Relaxed crystal structures

Mo2CoSn (Pmmm), relaxed in r2SCAN:
{"group": "Pmmm", "cell": {"a": 3.321, "b": 4.203, "c": 4.445}, "sites": [["Mo", "1a", 0, 0, 0], ["Mo", "1f", 0.5, 0.5, 0], ["Co", "1d", 0.5, 0, 0.5], ["Sn", "1g", 0, 0.5, 0.5]]}

Mo2CoSn (P3), relaxed in r2SCAN:
{"group": "P3", "cell": {"a": 4.442, "c": 88.984}, "sites": [["Mo", "1a", 0, 0, 0], ["Mo", "1b", "1/3", "2/3", 0.0127], ["Mo", "1c", "2/3", "1/3", 0.0222], ["Mo", "1a", 0, 0, 0.0323], ["Mo", "1b", "1/3", "2/3", 0.0428], ["Mo", "1c", "2/3", "1/3", 0.053], ["Mo", "1a", 0, 0, 0.0632], ["Mo", "1b", "1/3", "2/3", 0.0734], ["Mo", "1c", "2/3", "1/3", 0.0836], ["Mo", "1a", 0, 0, 0.0939], ["Mo", "1b", "1/3", "2/3", 0.1042], ["Mo", "1c", "2/3", "1/3", 0.1144], ["Mo", "1a", 0, 0, 0.1247], ["Mo", "1b", "1/3", "2/3", 0.1349], ["Mo", "1c", "2/3", "1/3", 0.1452], ["Mo", "1a", 0, 0, 0.1554], ["Mo", "1b", "1/3", "2/3", 0.1657], ["Mo", "1c", "2/3", "1/3", 0.1759], ["Mo", "1a", 0, 0, 0.1862], ["Mo", "1b", "1/3", "2/3", 0.1964], ["Mo", "1c", "2/3", "1/3", 0.2067], ["Mo", "1a", 0, 0, 0.2169], ["Mo", "1b", "1/3", "2/3", 0.2272], ["Mo", "1c", "2/3", "1/3", 0.2374], ["Mo", "1a", 0, 0, 0.2477], ["Mo", "1b", "1/3", "2/3", 0.2579], ["Mo", "1c", "2/3", "1/3", 0.2683], ["Mo", "1a", 0, 0, 0.2784], ["Mo", "1b", "1/3", "2/3", 0.2888], ["Mo", "1c", "2/3", "1/3", 0.2989], ["Mo", "1a", 0, 0, 0.3093], ["Mo", "1b", "1/3", "2/3", 0.3194], ["Mo", "1c", "2/3", "1/3", 0.3296], ["Mo", "1a", 0, 0, 0.3399], ["Mo", "1b", "1/3", "2/3", 0.3503], ["Mo", "1c", "2/3", "1/3", 0.3606], ["Mo", "1a", 0, 0, 0.371], ["Mo", "1b", "1/3", "2/3", 0.3803], ["Mo", "1c", "2/3", "1/3", 0.3918], ["Mo", "1a", 0, 0, 0.3994], ["Sn", "1b", "1/3", "2/3", 0.4131], ["Sn", "1c", "2/3", "1/3", 0.4382], ["Sn", "1a", 0, 0, 0.4528], ["Sn", "1a", 0, 0, 0.4845], ["Sn", "1b", "1/3", "2/3", 0.4968], ["Sn", "1b", "1/3", "2/3", 0.5286], ["Sn", "1c", "2/3", "1/3", 0.5407], ["Sn", "1c", "2/3", "1/3", 0.5724], ["Sn", "1a", 0, 0, 0.5844], ["Sn", "1a", 0, 0, 0.6161], ["Sn", "1b", "1/3", "2/3", 0.628], ["Sn", "1b", "1/3", "2/3", 0.6598], ["Sn", "1c", "2/3", "1/3", 0.6717], ["Sn", "1c", "2/3", "1/3", 0.7034], ["Sn", "1a", 0, 0, 0.7153], ["Sn", "1a", 0, 0, 0.7471], ["Sn", "1b", "1/3", "2/3", 0.7589], ["Sn", "1b", "1/3", "2/3", 0.7908], ["Sn", "1c", "2/3", "1/3", 0.8027], ["Sn", "1c", "2/3", "1/3", 0.8344], ["Co", "3d", 0.6667, -0.0138, 0.8572], ["Co", "1a", 0, 0, 0.8796], ["Co", "1b", "1/3", "2/3", 0.8796], ["Co", "1c", "2/3", "1/3", 0.879], ["Co", "3d", 0.3344, 0.0016, 0.9018], ["Co", "3d", 0.6644, -0.0025, 0.9242], ["Co", "1a", 0, 0, 0.9462], ["Co", "1b", "1/3", "2/3", 0.9475], ["Co", "1c", "2/3", "1/3", 0.9463], ["Co", "3d", 0.331, 0.0287, 0.9688], ["Co", "1b", "1/3", "2/3", 0.9864], ["Co", "1c", "2/3", "1/3", 0.9935]]}

Mo2CoSn (Pnma), relaxed in r2SCAN:
{"group": "Pnma", "cell": {"a": 5.395, "b": 4.377, "c": 32.848}, "sites": [["Mo", "4c", 0.0799, 0.25, 0.0191], ["Mo", "4c", 0.0802, 0.25, 0.4796], ["Mo", "4c", 0.2479, 0.25, 0.9414], ["Mo", "4c", 0.2549, 0.25, 0.5599], ["Mo", "4c", 0.401, 0.25, 0.0972], ["Mo", "4c", 0.4036, 0.25, 0.3979], ["Co", "4c", 0.2199, 0.25, 0.322], ["Co", "4c", 0.4123, 0.25, 0.6311], ["Co", "4c", 0.4643, 0.25, 0.2489], ["Sn", "4c", 0.2017, 0.25, 0.18], ["Sn", "4c", 0.2744, 0.25, 0.7713], ["Sn", "4c", 0.4085, 0.25, 0.8596]]}
